Crystal record: SrSnSO6 (P312)

This crystal was modelled from SrSnTeO6 (P312; itself a constructed crystal) by replacing Te by S.

We optimised the atoms and lattice with plane-wave r2SCAN in our DFT code, keeping the symmetry. For comparison we relaxed it with the hybrid HSE06 (our DFT code) and PBEsol (our DFT code).

Computing times, on virtual CPUs of a shared AMD EPYC server
Method | k-points | One run
r2SCAN (our DFT code) | 5×5×5 | 28 s on 1 CPU
PBEsol (our DFT code) | 5×5×5 | 17 s on 1 CPU
r2SCAN (our DFT code, second run) | 5×5×5 | 48 s on 1 CPU
PBE0-1/3 (our DFT code) | 3×3×3 | 45 s on 1 CPU
HSE06 (our DFT code) | 3×3×3 | 42 s on 1 CPU
RPA@r2SCAN (VASP) | n/a | not given
One run is the wall time to compute the 9-atom cell from scratch, at fixed geometry with those k-points, plus any analysis of its bands, orbitals and charges, which differs between methods. Semilocal runs correct the energies, forces and stresses of PBE0-1/3 (our DFT code) and HSE06 (our DFT code) for a coarse k-mesh, and a single run's time leaves them out. The RPA's time for a cell covers about twenty starts of its program, on the primitive cell and several k-meshes, which count as one run.

The formation energy's elemental references include the S8 molecule. The HSE06 k-mesh is coarse, which can put its gap about 0.05 eV off.

data_SrSnSO6
_symmetry_space_group_name_H-M 'P312'
_symmetry_Int_Tables_number 149
_cell_length_a 5.021
_cell_length_b 5.021
_cell_length_c 5.289
_cell_angle_alpha 90
_cell_angle_beta 90
_cell_angle_gamma 120
loop_
_atom_site_label
_atom_site_fract_x
_atom_site_fract_y
_atom_site_fract_z
O1 0.6506 0.0537 0.312
Sr1 0 0 0
Sn1 0.3333 0.6667 0.5
S1 0.6667 0.3333 0.5

Property | r2SCAN | HSE06 | PBEsol
Band gap (eV) | 3.53 | 4.82 | 2.89
Formation energy (eV/atom) | −1.754 | −1.623 | −1.720
Volume per atom (Å³) | 12.83 | 12.76 | 12.77
Mean static permittivity | 10.4 | n/a | 11.1
Bulk modulus (GPa) | n/a | 118 | 112
Harmonic-mean electron mass (m_e) | 0.439 | 0.432 | 0.428

In r2SCAN the gap is indirect; the valence edge is mainly O p; the conduction edge is mainly Sr s, O s and O p. PBE0-1/3 typically makes a semiconductor's gap 1.1 eV too wide. The hybrid PBE0-1/3 in our DFT code disagrees on the band gap, giving 6.55 eV. VdW-DF2 in the program VASP disagrees on the volume per atom, giving 13.81 Å³.

At 0 K, r2SCAN finds no imaginary vibration at the zone centre. The RPA's numerical error is about 5 meV per atom in a crystal with a clear gap and 15 in one without, or at times three times that, so it doesn't resolve smaller differences. In RPA@r2SCAN (VASP), at the r2SCAN geometry, this crystal's formation energy from the elements is −1.776 eV/atom.